Relaxed point defects in Li4Sc2O5 (R3m)

Each is one defect in a periodic cell, named by the atoms that it adds and removes. Nearby atoms may have rearranged, and its site needn't be the most stable one. Unless it was free, the lattice is the bulk crystal's, which may come from another functional.

O in place of one Sc atom (Li36O46Sc17, charge -2, atomic moments summing to 0.9 μB), relaxed in r2SCAN:
99
Lattice="-4.7254 -8.1847 0 4.7254 -8.1847 0 1.5751 -4.547 13.0677" pbc="T T T"
Li -4.692 -8.164 0.007
Li -1.594 -13.488 0.085
Li -3.022 -11.008 0.088
Li -0.173 -11.01 0.06
O 0.142 -12.815 0.798
O -1.578 -9.837 0.797
O 1.402 -4.644 0.823
O 1.532 -10.024 0.862
O -3.141 -7.267 0.911
O -0.052 -7.282 0.885
O 3.132 -7.271 0.871
O -1.609 -4.58 0.885
O -0.009 -1.83 0.871
Sc 1.573 -11.89 2.024
Sc -0.063 -9.055 2.022
Sc -0.058 -14.496 2.174
Sc -3.134 -9.166 2.172
Sc 3.139 -9.096 2.182
Sc -1.608 -6.38 2.199
Sc 1.595 -6.294 2.18
Sc 0.071 -3.65 2.181
O -0.013 -16.375 3.093
O 3.081 -10.93 3.076
O -1.563 -8.205 3.149
O 1.519 -8.233 3.076
O 1.559 -13.616 3.151
O -3.404 -10.787 3.247
O -0.037 -5.474 3.162
O -1.6 -13.929 3.25
O 0.153 -10.816 3.321
O -1.044 -11.526 3.391
Li 0.005 -16.368 4.994
Li 1.571 -13.623 5.039
Li -1.551 -13.529 5.017
Li -3.031 -10.954 5.013
Li 3.166 -10.923 4.987
Li -1.56 -8.198 5.038
Li 1.573 -8.167 4.987
Li 0.023 -5.445 5.036
Li -0.048 -10.941 5.163
O 1.58 -15.458 6.065
O 0.01 -12.724 6.101
O 3.158 -12.724 6.065
O -1.562 -10 6.099
O 1.581 -10.001 6.091
O 4.719 -9.992 6.101
O 0.011 -7.274 6.066
O 3.158 -7.287 6.1
O 1.598 -4.536 6.085
Sc 1.576 -17.273 7.318
Sc 0.005 -14.553 7.319
Sc 3.164 -14.542 7.314
Sc 1.592 -11.817 7.334
Sc 4.734 -11.816 7.311
Sc 0.012 -9.082 7.335
Sc 3.158 -9.089 7.325
Sc 1.585 -6.361 7.312
Sc -1.576 -11.822 7.376
O 0.013 -16.364 8.29
O -1.569 -13.65 8.288
O 1.589 -13.646 8.272
O -3.155 -10.904 8.287
O 0.013 -10.907 8.28
O 3.166 -10.917 8.285
O -1.572 -8.172 8.271
O 1.579 -8.171 8.286
O 0.008 -5.453 8.27
Li 1.515 -19.067 10.21
Li 3.106 -16.352 10.203
Li -1.581 -13.705 10.21
Li 1.568 -13.685 10.203
Li 4.718 -13.645 10.244
Li 0.009 -10.908 10.184
Li 3.173 -10.903 10.216
Li 1.595 -8.168 10.217
Li -0.011 -16.375 10.264
O -0.014 -12.725 11.12
O -1.577 -10.017 11.12
O 1.547 -10.019 11.144
O 1.549 -15.475 11.206
O 3.147 -12.739 11.191
O 4.713 -9.991 11.219
O -0.009 -7.273 11.191
O 3.156 -7.292 11.22
O 1.559 -4.556 11.189
Li -1.596 -11.831 11.465
Li 1.566 -11.837 11.532
Li -0.02 -9.091 11.53
Li 1.601 -17.301 11.661
Li 3.111 -14.57 11.68
Li -0.008 -14.513 11.659
Li 4.724 -11.796 11.678
Li 3.1 -9.12 11.666
Li 1.596 -6.376 11.681
Li -0.065 -12.665 13.015
Li -1.55 -10.09 13.017
Li 1.505 -10.041 13.043
Li 3.143 -12.697 13.053
Li 0.024 -7.295 13.053

O in place of one Sc atom (Li36O46Sc17, charge -4, atomic moments summing to 0.9 μB), relaxed in r2SCAN:
99
Lattice="-4.7254 -8.1847 0 4.7254 -8.1847 0 1.5751 -4.547 13.0677" pbc="T T T"
Li 0.033 -16.242 0.045
Li 1.584 -13.588 0.021
Li -1.535 -13.44 0.108
Li -3.009 -10.955 0.091
Li -0.116 -10.979 0.094
Li 3.07 -10.947 0.052
O -0.023 -7.236 0.737
O 1.415 -4.571 0.728
O 1.531 -9.989 0.836
O -1.591 -9.802 0.756
O -3.132 -7.206 0.846
O 3.153 -7.213 0.815
O -1.557 -4.535 0.804
O -0.013 -1.761 0.845
O 0.14 -12.743 0.881
Sc -0.056 -9.066 2.035
Sc -1.559 -6.32 2.044
Sc 1.542 -6.275 2.008
Sc 3.155 -9.027 2.141
Sc 0.053 -3.597 2.142
Sc -3.123 -9.106 2.16
Sc -0.049 -14.345 2.338
Sc 1.363 -11.781 2.373
O 1.561 -8.116 2.951
O 0.003 -16.298 3.108
O 3.132 -10.85 3.097
O -1.574 -8.131 3.084
O -0.003 -5.417 3.063
O 1.867 -13.631 3.161
O -3.346 -10.761 3.197
O 2.893 -5.773 3.249
O 0.331 -10.4 3.403
O -0.148 -12.89 3.741
Li 1.219 -9.09 4.51
Li -0.394 -11.306 4.798
Li 0.047 -5.54 4.93
Li -0.029 -16.344 5.014
Li -1.484 -13.711 5.019
Li 1.399 -13.623 4.987
Li 3.196 -10.985 5.003
Li -3.182 -10.937 5.01
Li -1.62 -8.164 4.964
O -0.068 -7.29 6.049
O 1.547 -15.468 6.092
O 3.139 -12.726 6.093
O -1.616 -10.05 6.079
O 1.629 -10.043 6.125
O 4.717 -10.017 6.09
O 1.575 -4.557 6.09
O 3.247 -7.251 6.165
O -0.017 -12.748 6.295
Sc 1.573 -6.398 7.244
Sc 1.565 -17.292 7.326
Sc 3.146 -14.557 7.295
Sc 4.715 -11.849 7.335
Sc -0.006 -9.103 7.256
Sc 3.145 -9.09 7.308
Sc -0.01 -14.558 7.433
Sc -1.587 -11.842 7.397
Sc 1.568 -11.819 7.358
O 1.551 -8.19 8.248
O 0.01 -16.409 8.337
O -1.637 -13.67 8.337
O 1.615 -13.654 8.33
O -3.18 -10.918 8.311
O -0.013 -10.878 8.297
O 3.169 -10.914 8.306
O -1.575 -8.201 8.26
O 0.005 -5.486 8.266
Li 1.531 -19.067 10.237
Li 3.15 -16.329 10.199
Li 1.586 -13.629 10.24
Li 0.001 -10.862 10.202
Li 3.17 -10.866 10.228
Li 1.581 -8.129 10.21
Li -0.021 -16.347 10.283
Li -1.626 -13.644 10.26
Li 4.732 -13.618 10.253
O -0.012 -12.681 11.119
O -1.574 -9.966 11.145
O 1.558 -9.973 11.109
O 1.553 -15.437 11.209
O 3.154 -12.705 11.183
O 4.727 -9.949 11.226
O -0.014 -7.238 11.198
O 3.149 -7.244 11.214
O 1.564 -4.507 11.209
Li 1.607 -17.252 11.634
Li -1.584 -11.766 11.588
Li 1.573 -11.786 11.599
Li -0.009 -9.052 11.608
Li -0.005 -14.478 11.676
Li 3.118 -14.54 11.693
Li 4.72 -11.752 11.723
Li 3.112 -9.072 11.694
Li 1.574 -6.342 11.764
Li 3.14 -12.709 13.049
Li -0.047 -12.646 13.007
Li 1.511 -9.958 12.992

Li in place of one O atom (Li37O44Sc18, charge +1), relaxed in r2SCAN:
99
Lattice="-4.7254 -8.1847 0 4.7254 -8.1847 0 1.5751 -4.547 13.0677" pbc="T T T"
Li -1.51 -13.633 0.021
Li 1.513 -13.632 0.02
Li -3.11 -10.86 0.02
Li 3.115 -10.859 0.019
Li -1.596 -8.251 0.018
Li 1.602 -8.25 0.018
Li 4.726 -8.193 0.024
Li 0.004 -10.915 0.122
Li 0.004 -5.458 0.085
O 0.002 -12.727 1.005
O -1.57 -10.007 1.006
O 1.575 -10.006 1.007
O -3.157 -7.281 0.971
O 0.004 -7.283 0.95
O 3.16 -7.281 0.973
O -1.578 -4.542 0.951
O 1.584 -4.543 0.952
O 0.002 -1.811 0.977
Sc 0.002 -14.554 2.247
Sc -3.151 -9.092 2.249
Sc -1.576 -6.368 2.215
Sc 1.582 -6.37 2.216
Sc 0.001 -3.631 2.217
Sc -1.574 -11.822 2.251
Sc 1.58 -11.821 2.252
Sc 0.004 -9.092 2.251
Sc 3.153 -9.092 2.251
O 0 -16.371 3.198
O -1.583 -13.648 3.19
O 1.586 -13.647 3.183
O -3.158 -10.919 3.191
O 0.003 -10.913 3.206
O 3.161 -10.917 3.196
O -1.572 -8.175 3.184
O 1.578 -8.175 3.195
O 0.003 -5.457 3.162
Li -0.017 -16.382 5.068
Li -1.618 -13.627 5.071
Li 1.58 -13.626 5.058
Li -3.156 -10.961 5.072
Li 0.004 -10.913 5.096
Li 3.154 -10.916 5.09
Li -1.558 -8.191 5.059
Li 1.577 -8.184 5.09
Li 0.04 -5.438 5.055
O 1.575 -15.462 6.047
O 0.008 -12.725 6.093
O 3.142 -12.724 6.091
O -1.564 -10.004 6.093
O 1.576 -10.005 6.128
O 4.714 -10.005 6.096
O 0.005 -7.289 6.091
O 3.146 -7.288 6.095
O 1.575 -4.549 6.092
Sc 1.577 -17.31 7.25
Sc -0.026 -14.534 7.249
Sc 3.179 -14.534 7.247
Sc -1.574 -11.823 7.36
Sc 1.576 -11.822 7.361
Sc 4.724 -11.828 7.361
Sc 0.001 -9.095 7.358
Sc 3.148 -9.096 7.359
Sc 1.573 -6.366 7.363
O 0.065 -16.333 8.316
O 1.576 -13.719 8.317
O -1.565 -13.649 8.282
O -3.151 -10.904 8.281
O 0.006 -10.911 8.323
O 3.146 -10.911 8.324
O 1.575 -8.193 8.325
O -1.64 -8.148 8.316
O -0.011 -5.465 8.284
Li 1.577 -15.46 9.239
Li 1.58 -19.133 10.192
Li -0.382 -16.596 10.158
Li -1.593 -13.622 10.194
Li 4.754 -13.621 10.194
Li 1.578 -13.199 10.162
Li -1.189 -8.41 10.16
Li 0.036 -10.895 10.278
Li 3.119 -10.896 10.279
Li 1.577 -8.231 10.276
O 0.015 -12.711 11.206
O 3.141 -12.71 11.207
O -1.544 -10.006 11.209
O 4.701 -10.005 11.21
O 0.016 -7.298 11.209
O 3.142 -7.298 11.209
O 1.578 -4.55 11.203
O 1.578 -10.004 11.282
Li 1.577 -17.268 11.444
Li 0.015 -14.564 11.44
Li 3.143 -14.561 11.437
Li -1.571 -11.822 11.597
Li 4.727 -11.82 11.594
Li 1.579 -6.374 11.576
Li 1.578 -11.795 11.784
Li 0.027 -9.106 11.785
Li 3.131 -9.105 11.785

Li in place of one O atom (Li37O44Sc18, charge +3), relaxed in r2SCAN:
99
Lattice="-4.7254 -8.1847 0 4.7254 -8.1847 0 1.5751 -4.547 13.0677" pbc="T T T"
Li -1.581 -8.111 0.074
Li 1.588 -8.109 0.073
Li -3.081 -5.507 0.074
Li 0.005 -5.459 0.121
Li 3.09 -5.506 0.074
Li -1.495 -2.763 0.072
Li 1.505 -2.762 0.073
Li 0.006 -10.912 0.235
O 0.004 -12.725 0.872
O -1.565 -10.007 0.875
O 1.576 -10.005 0.876
O -3.14 -7.273 0.964
O 0.006 -7.262 0.964
O 3.147 -7.272 0.964
O -1.556 -4.553 0.963
O 1.566 -4.554 0.963
O 0.004 -1.827 0.965
Sc 0.004 -14.561 2.214
Sc -1.585 -11.83 2.231
Sc 1.596 -11.83 2.234
Sc -3.156 -9.089 2.216
Sc 0.005 -9.077 2.236
Sc 3.163 -9.09 2.216
Sc -1.571 -6.365 2.271
Sc 1.579 -6.366 2.271
Sc 0.002 -3.636 2.272
O 0.004 -10.915 3.132
O 0.002 -16.37 3.156
O -1.559 -13.633 3.165
O 1.565 -13.632 3.16
O -3.133 -10.908 3.167
O 3.14 -10.906 3.172
O -1.57 -8.201 3.161
O 1.579 -8.2 3.171
O 0.004 -5.457 3.2
Li -0.021 -16.381 5.045
Li -1.613 -13.612 5.06
Li 1.566 -13.617 5.05
Li -3.144 -10.961 5.062
Li -0.001 -10.914 5.062
Li 3.139 -10.907 5.082
Li -1.559 -8.205 5.05
Li 1.575 -8.196 5.08
Li 0.042 -5.433 5.081
O 1.573 -15.462 6.038
O 0.013 -12.723 6.086
O 3.13 -12.722 6.087
O -1.562 -9.998 6.083
O 1.569 -10.004 6.123
O 4.706 -9.997 6.086
O -0.002 -7.295 6.086
O 3.146 -7.295 6.084
O 1.575 -4.548 6.078
Sc 1.573 -17.317 7.221
Sc -0.034 -14.534 7.219
Sc 3.18 -14.532 7.222
Sc -1.578 -11.821 7.344
Sc 1.573 -11.816 7.337
Sc 4.722 -11.822 7.343
Sc 0 -9.097 7.338
Sc 3.141 -9.097 7.336
Sc 1.572 -6.368 7.345
O 0.078 -16.325 8.342
O -1.563 -13.651 8.26
O 1.571 -13.737 8.343
O -3.155 -10.898 8.262
O 0.006 -10.909 8.328
O 3.14 -10.908 8.33
O 1.572 -8.196 8.33
O -1.662 -8.138 8.342
O -0.016 -5.465 8.26
Li 1.568 -15.46 9.136
Li 1.579 -19.101 10.123
Li -0.509 -16.673 10.09
Li -1.572 -13.637 10.12
Li 4.74 -13.633 10.119
Li 1.581 -13.052 10.091
Li -1.064 -8.484 10.089
Li 0.065 -10.88 10.255
Li 3.092 -10.882 10.257
Li 1.577 -8.263 10.254
O 0.053 -12.727 11.233
O 3.106 -12.725 11.233
O -1.539 -9.971 11.233
O 4.699 -9.97 11.232
O -0.011 -7.328 11.233
O 3.173 -7.327 11.233
O 1.579 -4.553 11.17
O 1.58 -10.008 11.285
Li -1.57 -11.823 11.541
Li 4.73 -11.821 11.543
Li 1.582 -6.371 11.533
Li 1.581 -17.581 11.794
Li -0.258 -14.403 11.787
Li 3.425 -14.398 11.784
Li 1.579 -11.778 11.811
Li 0.044 -9.12 11.808
Li 3.116 -9.119 11.81
Li -3.146 -12.737 13.063

Li in place of one O atom (Li37O44Sc18, charge -1), loosely relaxed in r2SCAN:
99
Lattice="-4.7254 -8.1847 0 4.7254 -8.1847 0 1.5751 -4.547 13.0677" pbc="T T T"
Li -1.568 -8.171 0
Li 1.567 -8.17 0
Li 0.002 -16.32 0.052
O 0.002 -12.667 0.896
O -1.556 -10.002 0.882
O 1.563 -10.002 0.882
O 0 -7.268 0.912
O -3.098 -7.197 0.882
O 3.102 -7.196 0.891
O -1.583 -4.51 0.897
O 1.584 -4.51 0.896
O 0.003 -1.841 0.89
Sc -0.001 -3.649 2.12
Sc 0.002 -14.534 2.189
Sc -1.576 -11.777 2.187
Sc 1.578 -11.777 2.187
Sc -0.001 -9.079 2.19
Sc -3.199 -9.022 2.17
Sc 3.199 -9.023 2.173
Sc -1.589 -6.349 2.177
Sc 1.584 -6.348 2.181
O -0.005 -5.446 3.13
O -1.605 -13.623 3.176
O 1.598 -13.62 3.176
O -3.229 -10.912 3.221
O -0.001 -10.901 3.194
O 3.222 -10.91 3.221
O -1.578 -8.156 3.155
O 1.572 -8.158 3.155
Li 4.726 -10.164 4.203
Li -1.606 -8.188 5.026
Li 1.601 -8.186 5.026
Li -0.002 -5.483 5.016
Li -0.001 -16.136 5.091
Li -1.561 -13.679 5.059
Li 1.557 -13.678 5.06
Li -2.832 -11.101 5.059
Li 2.833 -11.098 5.062
Li -0.002 -10.931 5.083
O 4.724 -10.032 6.047
O 1.566 -15.453 6.101
O 3.119 -12.753 6.081
O -0.002 -12.745 6.121
O -1.556 -10.042 6.083
O 1.553 -10.04 6.082
O 0 -7.287 6.074
O 3.156 -7.267 6.103
O 1.605 -4.569 6.08
Sc 1.573 -17.297 7.31
Sc 3.155 -14.562 7.331
Sc 4.727 -11.838 7.299
Sc -0.001 -9.103 7.325
Sc 3.15 -9.113 7.309
Sc 1.568 -6.374 7.334
Sc -0.002 -14.559 7.388
Sc -1.569 -11.845 7.396
Sc 1.565 -11.843 7.394
O -0.003 -16.404 8.274
O -1.586 -13.66 8.321
O 1.583 -13.66 8.314
O -3.166 -10.923 8.276
O -0.002 -10.915 8.314
O 3.164 -10.924 8.272
O -1.584 -8.205 8.265
O 1.581 -8.204 8.268
O -0.002 -5.457 8.275
Li 1.567 -19.086 10.216
Li -0.001 -16.363 10.205
Li 3.148 -16.354 10.197
Li -1.58 -13.627 10.245
Li 1.582 -13.644 10.228
Li 4.729 -13.618 10.213
Li -0.01 -10.895 10.232
Li 3.172 -10.897 10.205
Li 1.581 -8.16 10.203
O 1.578 -15.444 11.164
O 0 -12.718 11.185
O 3.154 -12.718 11.181
O -1.574 -9.983 11.178
O 1.576 -9.991 11.18
O 4.726 -9.984 11.18
O 0.003 -7.257 11.169
O 3.15 -7.258 11.178
O 1.576 -4.525 11.215
Li 1.578 -17.255 11.582
Li 0.006 -14.537 11.598
Li 3.154 -14.536 11.594
Li -1.573 -11.796 11.618
Li 1.58 -11.811 11.567
Li 4.724 -11.8 11.616
Li 0.002 -9.069 11.581
Li 3.149 -9.074 11.59
Li 1.573 -6.342 11.615
Li 0.011 -18.15 13.066
Li 3.14 -18.148 13.066
Li -1.561 -15.432 13.056
Li 1.578 -15.445 13.055
Li 4.712 -15.434 13.055
Li 1.573 -10.016 13.05

Li in place of one O atom (Li37O44Sc18, charge +2, atomic moments summing to 0.4 μB), relaxed in r2SCAN:
99
Lattice="-4.7254 -8.1847 0 4.7254 -8.1847 0 1.5751 -4.547 13.0677" pbc="T T T"
Li -1.542 -13.661 0.041
Li 1.544 -13.66 0.041
Li -3.148 -10.875 0.04
Li 3.151 -10.873 0.039
Li -1.605 -8.208 0.04
Li 1.61 -8.208 0.039
Li 0 -0.006 0.013
Li 0.003 -5.457 0.103
Li 0.002 -10.911 0.173
O 0 -12.72 0.949
O 0.003 -7.277 0.95
O -1.574 -4.544 0.949
O 1.578 -4.545 0.95
O -1.565 -10.008 0.952
O 1.569 -10.007 0.954
O -3.154 -7.278 0.962
O 3.156 -7.278 0.964
O 0.001 -1.814 0.966
Sc 0.002 -14.557 2.234
Sc -1.58 -11.825 2.241
Sc 1.586 -11.824 2.242
Sc -3.156 -9.089 2.236
Sc 0.003 -9.083 2.243
Sc 3.156 -9.09 2.238
Sc -1.577 -6.366 2.229
Sc 1.58 -6.369 2.229
Sc -0.001 -3.631 2.229
O -0.001 -16.369 3.181
O -1.574 -13.642 3.177
O 1.575 -13.641 3.171
O -3.15 -10.913 3.178
O 0.002 -10.912 3.176
O 3.151 -10.911 3.184
O -1.574 -8.184 3.172
O 1.578 -8.184 3.183
O 0.002 -5.456 3.169
Li -0.015 -16.382 5.06
Li -1.615 -13.623 5.067
Li 1.576 -13.626 5.054
Li -3.15 -10.963 5.067
Li 0.003 -10.915 5.08
Li 3.153 -10.915 5.085
Li -1.558 -8.196 5.055
Li 1.579 -8.187 5.084
Li 0.043 -5.437 5.061
O 1.577 -15.463 6.049
O 0.014 -12.725 6.096
O 3.139 -12.726 6.095
O -1.559 -10.002 6.096
O 1.577 -10.007 6.133
O 4.713 -10.002 6.098
O 0.004 -7.294 6.095
O 3.149 -7.293 6.098
O 1.577 -4.55 6.091
Sc 1.578 -17.314 7.243
Sc -0.027 -14.535 7.243
Sc 3.183 -14.535 7.241
Sc 0.005 -9.097 7.349
Sc -1.573 -11.824 7.36
Sc 1.578 -11.82 7.35
Sc 4.726 -11.826 7.36
Sc 3.148 -9.099 7.351
Sc 1.575 -6.369 7.361
O 0.077 -16.329 8.339
O -1.563 -13.651 8.281
O 1.577 -13.731 8.339
O -3.15 -10.903 8.281
O 0.011 -10.91 8.331
O 3.144 -10.911 8.332
O 1.577 -8.198 8.333
O -1.648 -8.144 8.339
O -0.011 -5.466 8.282
Li 1.579 -15.462 9.221
Li -0.471 -16.646 10.115
Li 1.577 -13.095 10.116
Li -1.099 -8.464 10.115
Li 1.58 -19.135 10.168
Li -1.604 -13.618 10.168
Li 4.76 -13.62 10.167
Li 0.05 -10.887 10.276
Li 3.103 -10.886 10.276
Li 1.577 -8.248 10.274
O 0.034 -12.719 11.216
O 3.121 -12.719 11.216
O -1.545 -9.986 11.218
O 4.699 -9.985 11.218
O -0.003 -7.311 11.217
O 3.157 -7.311 11.217
O 1.577 -4.551 11.187
O 1.577 -10.004 11.289
Li 1.577 -17.352 11.541
Li -0.061 -14.517 11.531
Li 3.215 -14.516 11.527
Li -1.57 -11.821 11.581
Li 4.725 -11.819 11.575
Li 1.578 -6.375 11.565
Li 1.578 -11.787 11.816
Li 0.033 -9.111 11.818
Li 3.122 -9.111 11.817

Li in place of one Sc atom (Li37O45Sc17, charge -2), relaxed in r2SCAN:
99
Lattice="-4.7254 -8.1847 0 4.7254 -8.1847 0 1.5751 -4.547 13.0677" pbc="T T T"
Li -4.693 -8.166 0.023
Li 1.543 -8.166 0.023
Li -1.576 -2.762 0.024
Li -1.575 -13.515 0.075
Li -3.036 -10.977 0.078
Li -0.114 -10.977 0.08
O 0.115 -12.796 0.849
O -1.576 -9.868 0.847
O 1.46 -4.612 0.848
O 1.57 -10.003 0.899
O -3.13 -7.261 0.908
O -0.02 -7.261 0.909
O 3.15 -7.266 0.899
O -1.575 -4.566 0.908
O 0.005 -1.818 0.899
Sc -0.027 -14.489 2.179
Sc 1.509 -11.826 2.178
Sc -3.113 -9.144 2.181
Sc -0.038 -9.144 2.18
Sc 3.15 -9.091 2.194
Sc -1.576 -6.363 2.183
Sc 1.602 -6.306 2.181
Sc 0.064 -3.641 2.18
Li -1.576 -11.823 2.532
O 0.004 -16.363 3.123
O 3.147 -10.914 3.122
O 1.57 -8.182 3.124
O -1.575 -13.695 3.168
O 1.579 -13.642 3.168
O -3.198 -10.883 3.166
O 0.048 -10.883 3.168
O -1.576 -8.175 3.168
O -0.006 -5.457 3.167
Li 0.006 -16.367 5.012
Li -1.575 -13.636 5.016
Li 1.568 -13.642 5.04
Li -3.144 -10.915 5.015
Li -0.01 -10.919 5.016
Li 3.15 -10.918 5.011
Li -1.579 -8.192 5.041
Li 1.57 -8.184 5.012
Li 0.003 -5.456 5.039
O 1.573 -15.462 6.077
O -0.001 -12.736 6.081
O 3.149 -12.735 6.073
O -1.578 -10.003 6.081
O 1.577 -10.003 6.078
O 4.722 -10.003 6.079
O -0.002 -7.276 6.074
O 3.15 -7.281 6.079
O 1.572 -4.55 6.079
Sc 1.572 -17.279 7.327
Sc -0.003 -14.552 7.327
Sc 3.151 -14.549 7.328
Sc -1.579 -11.823 7.323
Sc 1.576 -11.822 7.322
Sc 4.725 -11.824 7.323
Sc -0.001 -9.093 7.323
Sc 3.15 -9.093 7.323
Sc 1.573 -6.365 7.324
O -0.001 -16.37 8.286
O -1.578 -13.645 8.279
O 1.576 -13.644 8.278
O -3.155 -10.915 8.279
O -0.001 -10.915 8.266
O 3.152 -10.916 8.278
O -1.577 -8.182 8.278
O 1.573 -8.183 8.279
O -0.002 -5.458 8.283
Li 1.553 -19.087 10.224
Li 3.131 -16.355 10.224
Li -1.578 -13.664 10.225
Li 1.578 -13.664 10.224
Li 0 -10.912 10.194
Li 3.173 -10.902 10.223
Li 1.595 -8.171 10.224
Li -0.001 -16.369 10.264
Li 4.725 -13.641 10.257
O 1.564 -15.466 11.218
O 0 -12.721 11.151
O 3.153 -12.734 11.205
O -1.566 -10.008 11.152
O 1.565 -10.009 11.152
O 4.725 -9.992 11.217
O 0 -7.272 11.205
O 3.162 -7.282 11.219
O 1.573 -4.549 11.205
Li -1.574 -11.819 11.568
Li 1.575 -11.819 11.567
Li 0 -9.092 11.569
Li 1.603 -17.291 11.659
Li 3.131 -14.559 11.683
Li 0.001 -14.517 11.659
Li 4.726 -11.799 11.682
Li 3.123 -9.107 11.661
Li 1.595 -6.375 11.684
Li 0.001 -12.689 13.061
Li -1.539 -10.023 13.062
Li 1.538 -10.024 13.062

Sc in place of one O atom (Li36O44Sc19, charge +1, atomic moments summing to 1.6 μB), loosely relaxed in r2SCAN:
99
Lattice="-4.7254 -8.1847 0 4.7254 -8.1847 0 1.5751 -4.547 13.0677" pbc="T T T"
O -0.008 -12.688 0.927
O -3.149 -7.267 0.919
O 0.02 -7.278 0.938
O 3.131 -7.278 0.938
O -1.566 -4.504 0.928
O -1.566 -9.984 0.953
O 1.575 -9.971 0.976
O 1.575 -4.542 0.975
O -0.008 -1.8 0.954
Sc -0.019 -14.522 2.11
Sc -3.15 -9.163 2.081
Sc -1.553 -6.335 2.106
Sc -1.564 -11.827 2.241
Sc 1.577 -11.812 2.193
Sc 0.011 -9.08 2.204
Sc 3.141 -9.081 2.205
Sc 1.574 -6.354 2.226
Sc -0.015 -3.641 2.241
O -1.563 -13.65 3.173
O -3.152 -10.906 3.159
O -0.006 -10.904 3.213
O 3.154 -10.901 3.214
O 1.575 -8.187 3.213
O -0.013 -5.464 3.174
O 0.067 -16.376 3.267
O 1.576 -13.618 3.277
O -1.645 -8.188 3.264
Sc 1.574 -15.413 4.353
Li 1.573 -12.878 5.008
Li -0.987 -8.564 5.03
Li 4.135 -8.564 5.034
Li -1.591 -13.641 5.065
Li -3.152 -10.935 5.059
Li -0.033 -10.935 5.124
Li 3.18 -10.935 5.126
Li 1.573 -8.181 5.129
Li 0.012 -5.456 5.067
O 0 -12.696 6.083
O 3.146 -12.699 6.084
O -1.535 -10.041 6.086
O 1.573 -10.018 6.138
O 4.682 -10.042 6.091
O 0.031 -7.316 6.085
O 3.112 -7.316 6.087
O 1.574 -4.562 6.083
Sc 1.575 -17.333 7.34
Sc -0.039 -14.546 7.341
Sc 3.188 -14.545 7.347
Sc -1.585 -11.838 7.349
Sc 4.73 -11.842 7.347
Sc 1.57 -6.375 7.342
Sc 1.573 -11.823 7.444
Sc 0.007 -9.114 7.444
Sc 3.135 -9.115 7.446
O 0.03 -16.367 8.262
O -1.581 -13.65 8.286
O 1.573 -13.691 8.265
O -3.153 -10.928 8.288
O -0.015 -10.935 8.343
O 3.162 -10.936 8.342
O -1.609 -8.182 8.266
O 1.571 -8.181 8.34
O 0.003 -5.466 8.291
Li 1.583 -19.09 10.208
Li 0.044 -16.351 10.188
Li 3.132 -16.366 10.203
Li 1.574 -13.655 10.197
Li -1.574 -13.622 10.201
Li 4.727 -13.634 10.206
Li -0.015 -10.913 10.243
Li 3.162 -10.941 10.232
Li 1.552 -8.163 10.234
O 1.574 -15.453 11.189
O 0 -12.728 11.182
O 3.153 -12.729 11.185
O -1.576 -9.994 11.187
O 1.575 -9.999 11.187
O 4.729 -10 11.179
O 0.002 -7.266 11.192
O 3.151 -7.273 11.179
O 1.576 -4.541 11.181
Li -0.006 -14.544 11.542
Li 3.153 -14.541 11.543
Li 1.579 -11.818 11.547
Li 3.158 -9.092 11.468
Li 1.582 -6.353 11.543
Li 1.57 -17.272 11.571
Li -1.579 -11.815 11.575
Li 4.73 -11.814 11.552
Li 0.001 -9.082 11.564
Li 3.151 -18.15 13.037
Li 0.031 -12.727 13.031
Li 6.271 -12.727 13.034
Li 1.618 -9.975 13.046
Li 4.683 -9.977 13.047
Li 3.149 -7.352 13.032
Li 1.576 -15.447 13.058
Li 4.725 -15.447 13.06
Li 3.151 -12.721 13.058
